Relaxed structures: amorphous C at 3.149 g/cm³

A learned potential made each cell by melting and quenching, and DFT then relaxed it at 0 K.

A cell of the glass, at a fixed density (C100), relaxed in r2SCAN+rVV10:
100
Lattice="8.5879 0 0 0 8.5879 0 0 0 8.5879" pbc="T T T"
C 1.534 0.452 0.211
C 0.903 5.23 0.249
C 6.361 6.465 0.404
C 4.9 1.696 0.72
C 3.526 2.358 0.671
C 4.706 0.164 0.79
C 3.565 3.942 0.763
C 1.258 6.635 0.894
C 0.052 2.079 1.144
C 4.97 4.588 1.205
C 6.187 3.629 1.338
C 7.847 8.125 1.258
C 2.05 0.523 1.495
C 1.049 4.392 1.46
C 0.971 2.95 1.675
C 2.546 6.179 1.676
C 6.478 7.31 1.673
C 2.539 4.657 1.779
C 8.025 0.956 1.889
C 5.676 2.355 1.925
C 0.413 7.303 1.94
C 5.304 8.169 1.907
C 2.9 1.65 1.973
C 7.215 4.174 2.402
C 6.881 1.69 2.52
C 0.08 4.869 2.57
C 1.316 8.337 2.619
C 1.962 2.601 2.703
C 4.929 5.103 2.855
C 8.408 6.317 2.859
C 2.995 6.751 2.853
C 7.622 2.892 2.958
C 6.944 6.599 3
C 0.336 0.73 3.173
C 3.966 1.382 3.184
C 4.887 2.576 3.233
C 2.704 3.925 3.17
C 5.1 0.179 3.268
C 6.393 5.165 3.262
C 4.221 3.897 3.513
C 4.122 6.302 3.687
C 2.188 7.699 3.665
C 6.45 0.996 3.764
C 1.121 1.936 3.759
C 0.006 2.898 4.034
C 0.445 4.316 4.007
C 7.863 0.36 4.228
C 4.53 7.74 4.335
C 0.028 6.526 4.378
C 7.433 7.513 4.435
C 5.763 2.141 4.492
C 1.882 4.336 4.467
C 1.437 6.749 4.524
C 3.366 1.266 4.598
C 6.754 4.779 4.694
C 3.123 8.363 4.744
C 1.982 1.846 5.05
C 4.349 4.289 4.964
C 8.198 5.197 4.951
C 3.67 5.657 5.094
C 2.184 5.652 5.201
C 6.672 3.194 5.281
C 4.626 1.742 5.445
C 8.085 2.593 5.435
C 5.579 5.018 5.565
C 8.297 0.98 5.66
C 1.948 3.251 5.678
C 5.2 7.672 5.736
C 6.66 7.827 5.681
C 1.344 0.913 6.144
C 4.41 3.165 6.067
C 4.692 6.156 6.144
C 0.505 3.407 6.348
C 2.447 8.387 6.26
C 7.189 0.312 6.447
C 5.823 3.845 6.438
C 0.101 5.005 6.38
C 4.859 0.551 6.476
C 1.525 5.726 6.603
C 3.171 3.232 6.864
C 3.559 0.556 7.234
C 6.109 0.975 7.212
C 2.045 7.191 7.187
C 7.754 5.292 7.528
C 0.521 2.686 7.635
C 4.231 5.739 7.637
C 1.521 1.547 7.663
C 6.467 4.376 7.711
C 2.975 1.958 7.752
C 1.864 4.97 7.824
C 3.219 4.437 7.885
C 3.408 6.929 8.016
C 5.927 1.918 8.207
C 7.438 6.576 8.153
C 3.949 8.18 8.331
C 1.111 7.68 8.354
C 8.176 7.77 8.354
C 8.123 2.665 8.545
C 6.736 3.163 8.578
C 5.441 5.386 8.567

A cell of the glass, at a fixed density (C100), relaxed in r2SCAN+rVV10:
100
Lattice="8.5879 0 0 0 8.5879 0 0 0 8.5879" pbc="T T T"
C 7.074 0.369 0.051
C 3.471 5.967 0.111
C 6.837 1.787 0.191
C 8.138 3.872 0.264
C 8.294 6.855 0.337
C 2.087 6.451 0.396
C 6.712 4.61 0.46
C 0.791 5.803 0.617
C 2.263 0.255 0.721
C 4.522 1.343 0.689
C 5.649 2.289 0.817
C 0.835 0.713 0.859
C 8.187 8.311 0.861
C 2.425 2.636 1.047
C 7.011 6.036 1.02
C 4.442 6.635 1.047
C 3.272 3.795 1.127
C 5.783 6.866 1.256
C 3.165 1.28 1.403
C 2.219 7.49 1.458
C 6.054 3.641 1.573
C 0.131 3.728 1.795
C 0.492 5.166 1.991
C 3.486 7.048 2.123
C 1.365 2.784 2.194
C 6.156 7.912 2.205
C 7.607 8.294 2.296
C 0.838 1.35 2.462
C 7.363 3.461 2.547
C 3.51 4.29 2.479
C 7.735 5.806 2.462
C 8.027 1.09 2.808
C 5.022 3.946 2.78
C 3.198 0.876 2.881
C 3.034 5.66 2.903
C 1.155 7.098 2.855
C 1.459 5.664 3.042
C 7.203 2.111 3.106
C 8.205 7.15 3.07
C 3.906 8.069 3.167
C 5.374 8.229 3.231
C 4.92 2.567 3.277
C 2.538 3.312 3.294
C 7.193 4.69 3.471
C 1.866 0.647 3.611
C 3.601 2.167 3.609
C 5.936 1.784 3.661
C 5.712 4.711 3.991
C 1.694 7.777 4.012
C 3.542 5.936 4.322
C 5.905 0.429 4.358
C 1.01 5.055 4.438
C 5.007 5.983 4.44
C 3.107 7.421 4.372
C 2.017 3.913 4.639
C 8.145 4.565 4.665
C 7.971 7.445 4.65
C 7.385 0.208 4.854
C 3.492 1.896 4.996
C 2.442 0.965 5.063
C 8.444 3.222 5.26
C 5.509 6.877 5.313
C 0.808 7.363 5.268
C 1.171 2.927 5.407
C 5.571 3.97 5.439
C 3.121 4.786 5.419
C 6.944 6.728 5.626
C 3.304 8.226 5.584
C 1.126 5.878 5.726
C 4.887 8.261 5.679
C 7.887 1.019 5.847
C 7.447 2.357 5.755
C 6.107 2.612 5.77
C 7.535 5.287 5.92
C 1.613 1.652 6.07
C 4.2 3.955 6.125
C 3.837 2.437 6.291
C 5.206 1.85 6.464
C 6.407 4.616 6.465
C 2.309 5.401 6.516
C 0.52 0.862 6.708
C 0.957 8.002 6.661
C 0.086 5.619 6.833
C 7.138 7.348 6.923
C 2.539 7.882 6.917
C 5.286 0.434 6.97
C 2.657 1.835 7.169
C 8.438 6.996 7.424
C 2.71 6.531 7.521
C 6.52 8.4 7.517
C 4.514 4.307 7.551
C 1.949 4.195 7.724
C 5.878 4.576 7.755
C 2.92 0.371 7.879
C 1.885 2.627 8.148
C 0.567 4.778 8.108
C 4.353 0.524 8.161
C 0.576 1.735 8.217
C 7.941 2.508 8.429
C 3.362 4.512 8.477

A cell of the glass, at a fixed density (C100), relaxed in r2SCAN+rVV10:
100
Lattice="8.5879 0 0 0 8.5879 0 0 0 8.5879" pbc="T T T"
C 8.046 0.778 0.131
C 2.359 3.354 0.141
C 6.519 5.992 0.104
C 2.741 4.781 0.315
C 7.998 7.83 0.289
C 3.274 2.294 0.472
C 7.743 5.336 0.631
C 2.566 0.976 0.697
C 7.435 3.893 0.684
C 4.121 4.994 0.927
C 1.581 5.649 0.881
C 1.967 7.111 0.951
C 5.17 0.323 1.247
C 3.333 7.303 1.289
C 8.387 3.113 1.431
C 3.663 0.088 1.505
C 8.505 1.559 1.469
C 5.431 1.805 1.453
C 4.21 6.341 1.488
C 4.12 2.532 1.732
C 8.3 7.531 1.688
C 1.367 0.987 1.763
C 4.491 3.981 1.939
C 8.223 6.017 1.948
C 1.137 7.982 1.965
C 0.678 3.848 2.25
C 0.937 5.328 2.174
C 5.357 6.688 2.194
C 5.774 8.099 2.365
C 7.265 8.218 2.6
C 7.608 1.133 2.707
C 6.336 1.95 2.735
C 5.618 4.347 2.654
C 6.044 5.677 2.731
C 1.693 3.255 2.949
C 1.902 1.806 2.994
C 3.423 1.868 3
C 3.671 0.39 3.118
C 1.764 5.996 3.249
C 7.403 5.976 3.171
C 1.503 7.478 3.357
C 6.311 3.333 3.459
C 2.777 3.941 3.539
C 5.027 0.075 3.675
C 7.51 7.356 3.812
C 2.661 5.286 3.966
C 2.543 8.421 4.022
C 5.673 1.412 4.081
C 3.7 2.912 4.083
C 7.908 1.173 4.191
C 7.483 3.749 4.339
C 7.684 5.167 4.334
C 0.342 7.655 4.32
C 1.728 1.063 4.364
C 5.198 2.89 4.419
C 5.209 7.632 4.73
C 0.406 0.505 4.843
C 6.444 7.113 4.852
C 6.817 1.192 4.958
C 0.216 5.478 5.199
C 3.187 5.762 5.255
C 6.641 5.764 5.315
C 2.882 7.976 5.43
C 3.236 2.622 5.452
C 0.657 6.796 5.498
C 4.096 7.107 5.481
C 2.393 1.632 5.565
C 8.095 3.433 5.566
C 5.305 3.615 5.721
C 2.136 6.767 5.843
C 0.398 4.476 6.026
C 5.732 4.936 5.978
C 8.502 0.288 6.389
C 7.23 1.195 6.433
C 2.755 0.592 6.541
C 8.038 2.446 6.504
C 4.058 3.269 6.495
C 3.56 4.754 6.577
C 8.481 7.412 6.585
C 4.216 6.93 6.985
C 4.078 0.822 7.143
C 4.825 5.467 7.069
C 0.525 2.317 7.335
C 1.054 4.653 7.341
C 2.62 6.665 7.251
C 2.505 5.208 7.479
C 4.69 8.27 7.489
C 0.569 0.936 7.663
C 4.333 2.183 7.777
C 1.939 0.382 7.912
C 1.321 3.308 7.869
C 0.328 7.062 7.929
C 6.663 1.101 7.972
C 1.774 7.517 8.128
C 5.428 4.992 8.408
C 0.425 5.609 8.396
C 5.779 8.467 8.411
C 5.758 2.277 8.506
C 6.658 7.319 8.548
C 6.272 3.669 8.567

A cell of the glass, at a fixed density (C100), relaxed in r2SCAN+rVV10:
100
Lattice="8.5879 0 0 0 8.5879 0 0 0 8.5879" pbc="T T T"
C 6.363 6.26 0.018
C 6.757 0.969 0.154
C 0.729 3.837 0.25
C 3.343 7.038 0.274
C 5.152 5.183 0.401
C 2.066 0.901 0.533
C 4.53 2.167 0.482
C 8.245 0.429 0.681
C 8.534 7.36 0.732
C 6.907 3.578 0.888
C 5.557 1.086 1.045
C 3.894 5.875 1.068
C 2.454 7.943 1.099
C 7.245 6.66 1.194
C 2.669 5.013 1.295
C 4.828 8.485 1.358
C 5.567 4.232 1.509
C 4.455 3.134 1.779
C 0.565 3.654 1.785
C 1.2 7.248 1.774
C 1.721 1.412 1.884
C 7.752 3.217 1.982
C 3.514 8.433 2.053
C 3.029 3.777 2.212
C 0.253 0.834 2.26
C 1.74 2.821 2.302
C 1.807 5.858 2.291
C 7.029 6.019 2.351
C 4.349 6.235 2.522
C 5.661 5.326 2.691
C 4.653 7.687 2.681
C 2.777 0.793 2.802
C 0.763 4.896 2.873
C 4.814 2.289 3.022
C 0.679 8.139 2.979
C 7.349 3.014 3.37
C 8.096 5.577 3.364
C 2.926 6.002 3.424
C 3.741 1.648 3.525
C 1.854 0.004 3.815
C 8.498 2.13 3.783
C 1.321 2.601 3.755
C 2.924 4.452 3.828
C 6.066 2.202 3.894
C 7.36 4.509 4.132
C 6.352 0.651 4.209
C 1.463 4.054 4.15
C 5.915 5.104 4.172
C 5.272 8.108 4.155
C 8.408 6.701 4.364
C 2.293 7.291 4.544
C 1.888 1.315 4.691
C 3.412 1.407 4.92
C 5.792 6.718 4.915
C 7.344 0.537 5.116
C 3.726 4.052 5.133
C 8.218 1.707 5.237
C 5.252 4.254 5.212
C 4.269 0.082 5.265
C 1.027 6.721 5.319
C 5.965 2.851 5.401
C 7.187 6.766 5.397
C 7.93 4.271 5.521
C 0.892 4.169 5.633
C 3.219 7.652 5.636
C 1.014 1.464 5.881
C 3.691 2.559 5.862
C 7.42 2.923 5.945
C 1.533 5.407 6.144
C 3.043 5.022 6.155
C 7.457 8.064 6.155
C 7.184 5.388 6.338
C 5.059 2.193 6.429
C 3.639 6.39 6.394
C 5.111 6.412 6.404
C 5.609 5.005 6.491
C 4.997 0.66 6.572
C 1.366 2.764 6.632
C 0.293 7.695 6.623
C 1.163 0.306 6.927
C 2.605 8.242 6.935
C 2.825 2.748 7.088
C 6.319 8.53 7.231
C 7.726 2.972 7.458
C 3.195 4.188 7.479
C 3.839 0.388 7.594
C 1.522 5.908 7.637
C 2.72 6.836 7.567
C 4.871 4.31 7.742
C 5.629 7.28 7.74
C 7.591 5.657 7.766
C 0.545 2.557 7.892
C 5.296 2.816 7.867
C 0.207 6.683 7.874
C 0.794 1.025 8.304
C 3.268 1.593 8.326
C 6.696 2.47 8.337
C 7.89 4.285 8.346
C 2.013 4.71 8.516
C 4.481 7.904 8.55

A cell of the glass, at a fixed density (C100), relaxed in r2SCAN+rVV10:
100
Lattice="8.5879 0 0 0 8.5879 0 0 0 8.5879" pbc="T T T"
C 3.709 5.568 0.022
C 8.53 5.918 0.026
C 4.888 2.494 0.122
C 6.852 7.773 0.069
C 4.327 7.903 0.093
C 1.354 3.737 0.16
C 6.696 4.259 0.245
C 2.289 6.041 0.155
C 2.859 8.114 0.4
C 7.513 3.003 0.536
C 2.431 0.935 0.57
C 6.082 1.738 0.708
C 0.87 0.885 0.794
C 3.733 2.996 1.003
C 0.408 8.073 1.093
C 5.657 6.097 1.262
C 4.285 5.426 1.413
C 8.042 6.098 1.407
C 7.618 7.627 1.425
C 2.509 7.079 1.5
C 3.067 1.84 1.603
C 4.942 7.466 1.573
C 1.208 3.713 1.741
C 6.812 5.234 1.653
C 8.354 2.991 1.847
C 3.992 4.14 2.037
C 0.629 1.718 2.064
C 5.577 1.317 2.232
C 3.775 6.667 2.162
C 1.233 7.423 2.21
C 1.91 2.481 2.284
C 0.543 6.039 2.44
C 1.552 4.928 2.509
C 4.081 1.481 2.576
C 5.572 8.362 2.616
C 7.033 7.994 2.831
C 7.574 3.261 3.09
C 7.105 4.733 3.062
C 6.544 2.054 3.288
C 0.443 1.013 3.413
C 1.256 8.328 3.433
C 7.524 0.741 3.607
C 4.272 4.083 3.558
C 8.274 5.676 3.624
C 2.321 2.519 3.703
C 3.971 6.67 3.676
C 3.578 1.673 3.801
C 7.206 6.792 3.945
C 4.765 7.988 3.881
C 1.943 4.969 4.005
C 4.778 5.438 4.136
C 6.285 5.501 4.082
C 5.635 2.683 4.338
C 8.522 3.239 4.336
C 2.922 3.781 4.262
C 1.058 2.224 4.431
C 2.647 6.486 4.502
C 1.877 7.887 4.539
C 0.505 4.773 4.656
C 4.597 1.695 4.913
C 7.455 0.376 5.014
C 4.829 0.186 5.058
C 7.432 7.549 5.18
C 6.373 3.419 5.518
C 6.371 4.956 5.532
C 7.749 2.787 5.634
C 2.999 3.437 5.75
C 4.854 5.404 5.693
C 1.891 8.449 5.947
C 7.574 1.296 5.967
C 1.485 2.528 5.96
C 2.981 6.284 6.003
C 4.274 2.418 6.214
C 0.255 4.793 6.231
C 4.828 8.169 6.277
C 3.495 4.763 6.359
C 4.457 6.73 6.421
C 7.636 6.982 6.356
C 7.488 5.489 6.502
C 5.498 3.133 6.623
C 0.221 3.336 6.591
C 2.175 7.331 6.649
C 1.641 1.288 6.845
C 7.699 0.771 7.37
C 7.932 7.85 7.53
C 4.936 0.319 7.617
C 4.164 1.629 7.564
C 3.772 4.366 7.788
C 2.722 1.699 7.891
C 4.612 6.592 7.931
C 0.381 1.399 7.976
C 5.321 3.706 7.977
C 7.186 5.433 7.976
C 1.965 7.306 8.036
C 0.169 2.884 8.078
C 6.36 0.602 8.265
C 2.783 3.287 8.393
C 1.159 5.134 8.352
C 6.068 6.45 8.435
C 0.495 7.357 8.353

A cell of the glass, at a fixed density (C100), relaxed in r2SCAN+rVV10:
100
Lattice="8.5879 0 0 0 8.5879 0 0 0 8.5879" pbc="T T T"
C 6.981 0.643 0
C 5.193 2.773 0.084
C 1.565 3.407 0.158
C 6.939 5.713 0.409
C 7.72 3.069 0.549
C 2.95 3.895 0.623
C 1.413 5.679 0.617
C 2.353 0.718 0.722
C 6.629 2.056 0.743
C 1.064 7.118 0.662
C 4.678 8.161 0.73
C 0.844 1.106 0.851
C 5.792 4.922 0.929
C 3.584 6.941 0.995
C 6.241 8.187 1.033
C 0.652 2.61 1.088
C 4.027 2.861 1.142
C 7.242 4.391 1.193
C 7.092 6.941 1.278
C 2.292 7.887 1.295
C 3.383 1.546 1.608
C 2.411 4.955 1.612
C 8.487 7.458 1.65
C 4.471 0.535 1.815
C 0.331 0.255 1.983
C 3.569 5.852 2.1
C 4.897 5.068 2.227
C 5.858 0.473 2.331
C 6.649 1.73 2.315
C 7.807 4.97 2.397
C 1.222 2.841 2.465
C 4.623 3.493 2.552
C 7.042 6.188 2.685
C 2.592 2.086 2.752
C 1.568 4.264 2.787
C 1.688 8.315 2.787
C 8.081 1.04 2.933
C 5.965 2.922 3.064
C 0.368 5.011 3.071
C 8.122 7.082 3.219
C 5.746 5.847 3.362
C 0.52 1.948 3.538
C 3.191 6.356 3.49
C 1.904 1.046 3.553
C 3.457 2.987 3.674
C 1.822 7.018 3.72
C 6.209 8.416 3.729
C 5.341 7.211 3.802
C 0.518 6.24 3.897
C 7.737 8.395 3.86
C 4.052 7.45 3.997
C 2.275 4.122 4.126
C 6.355 3.553 4.239
C 5.83 4.924 4.605
C 2.88 5.378 4.675
C 2.635 0.964 4.818
C 5.937 0.589 4.922
C 0.136 2.523 4.904
C 3.763 2.083 4.985
C 3.581 8.394 5.038
C 7.206 2.948 5.229
C 1.165 3.671 5.154
C 2.11 6.574 5.272
C 8.193 0.051 5.43
C 4.654 0.792 5.467
C 0.727 6.197 5.552
C 6.901 0.488 5.862
C 0.418 1.388 5.853
C 5.514 5.312 5.889
C 1.835 1.03 6.029
C 0.687 4.784 6.121
C 2.863 7.515 6.144
C 3.793 2.748 6.43
C 8.584 7.319 6.369
C 1.824 3.863 6.458
C 5.148 6.645 6.53
C 3.275 4.165 6.591
C 6.613 3.126 6.664
C 7.39 6.697 6.852
C 6.237 7.383 6.935
C 5.009 0.835 7.001
C 6.064 4.515 7.027
C 1.967 8.421 6.973
C 2.638 1.853 7.059
C 3.89 7.124 7.131
C 6.352 0.287 7.193
C 5.085 2.304 7.214
C 0.207 1.942 7.263
C 8.451 4.531 7.376
C 1.545 2.732 7.451
C 7.263 5.414 7.523
C 7.849 3.093 7.581
C 0.714 7.949 7.668
C 2.841 0.621 7.925
C 4.165 8.529 7.876
C 3.713 4.71 8.052
C 0.014 0.698 8.23
C 5.206 4.264 8.311
C 3.539 6.214 8.256
C 0.876 4.703 8.479
